Relaxed structures: CF on WSeTe

In the stack, the two sheets are strained by up to about 3% to share a cell.

The stack (C14F14Se4Te4W4), relaxed in r2SCAN+rVV10:
40
Lattice="6.8271 0 0 -3.4136 5.9125 0 0 0 24.0349" pbc="T T F"
Se 0 1.971 6.998
Se 3.414 1.971 6.998
Se -1.707 4.927 6.998
Se 1.707 4.927 6.998
W 0 0 8.613
W 3.414 0 8.613
W -1.707 2.956 8.613
W 1.707 2.956 8.613
Te 0 1.971 10.473
Te 3.414 1.971 10.474
Te -1.707 4.927 10.474
Te 1.706 4.927 10.474
F 4.211 0.733 13.797
F -0.178 1.577 13.798
F 2.261 2.422 13.797
F 4.699 3.267 13.797
F 0.31 4.112 13.796
F 2.749 4.957 13.797
F -1.64 5.801 13.798
C 4.211 0.733 15.176
C -0.178 1.577 15.177
C 2.261 2.422 15.176
C 4.699 3.267 15.176
C 0.31 4.112 15.176
C 2.749 4.956 15.176
C -1.641 5.801 15.177
C 0.31 0.17 15.659
C 2.748 1.015 15.659
C 5.187 1.859 15.659
C 0.798 2.704 15.659
C 3.236 3.549 15.659
C -1.153 4.393 15.659
C 1.285 5.238 15.658
F 0.31 0.17 17.035
F 2.748 1.015 17.035
F 5.186 1.859 17.035
F 0.798 2.704 17.035
F 3.236 3.548 17.035
F -1.153 4.393 17.035
F 1.285 5.238 17.035
